Relaxed point defects in La2W19O57 (P-1)

Each is one defect in a periodic cell, named by the atoms that it adds and removes. Nearby atoms may have rearranged, and its site needn't be the most stable one. Unless it was free, the lattice is the bulk crystal's, which may come from another functional.

One O vacancy (La2O56W19, net moment 0.2 μB), relaxed in r2SCAN+U:
77
Lattice="-3.4155 -0.3728 -15.8526 11.9602 0.3718 15.854 -0.0002 -7.4621 15.852" pbc="T T T"
O -1.676 -1.93 -8.347
O 1.674 -0.678 -5.45
O 0.016 -2.794 -4.97
W -1.753 -2.899 -4.199
O -0.832 -3.351 -2.52
O 3.42 -1.462 -2.06
O 1.687 -3.55 -1.714
W -0.032 -3.665 -0.813
O 0.015 -1.866 -0.378
O 0.854 -4.163 0.855
O 6.821 -0.215 0.869
O 5.093 -2.277 1.357
W 5.147 -0.366 1.644
O 0.86 -0.343 1.72
W 1.651 -4.533 2.449
O 3.417 -0.632 2.599
O 1.72 -2.65 2.902
O -0.013 -4.778 3.342
W 1.612 -0.781 3.297
O 5.904 -0.852 3.412
La 4.258 -2.822 3.698
O -1.721 -6.809 3.937
O 8.534 -0.99 4.186
O 2.606 -4.64 4.294
O 6.8 -3.087 4.502
O 2.616 -1.418 5.041
W 6.862 -1.296 5.035
W 3.361 -5.477 5.836
O 4.999 -1.688 5.824
O -0.856 -5.126 5.872
O 1.748 -5.168 6.707
O 7.654 -1.49 6.672
W 3.396 -1.192 6.768
O 0.146 -7.302 6.953
O 4.246 -5.441 7.476
W -0.002 -5.336 7.577
O 8.546 -3.6 8.003
O 4.232 -1.844 8.309
W 8.524 -1.713 8.399
O 8.535 0.142 8.697
W 5.149 -5.887 9.149
O 0.855 -5.9 9.169
O 6.836 -1.911 9.19
O 5.137 -4.029 9.64
O 3.438 -6.038 10.049
W 5.148 -2.133 10.011
O 9.399 -2.106 10.036
W 1.659 -6.296 10.827
O 5.935 -6.24 10.855
O 1.746 -4.42 11.269
O -0.011 -6.47 11.683
O 5.937 -2.592 11.68
La 4.274 -4.628 12.117
O 10.248 -0.692 12.113
W 6.869 -6.713 12.548
O 2.587 -6.626 12.495
O 8.537 -2.752 12.522
O 6.755 -4.796 12.911
O 5.093 -6.806 13.318
W 6.888 -2.926 13.401
W 3.37 -7.085 14.232
O 7.667 -7.073 14.187
O 3.432 -5.184 14.534
O 1.7 -7.253 15.025
O 7.695 -3.343 15.032
W 8.518 -7.454 15.838
O 4.26 -7.437 15.902
O 10.253 -3.545 15.877
O 8.519 -5.6 16.259
W 8.566 -3.8 16.658
O 6.84 -3.927 17.599
O 5.179 -6.001 18.043
O 9.354 -4.177 18.409
W 10.305 -4.6 20.052
O 8.433 -4.56 20.893
O 6.668 -6.799 21.325
O 10.281 -5.327 24.18
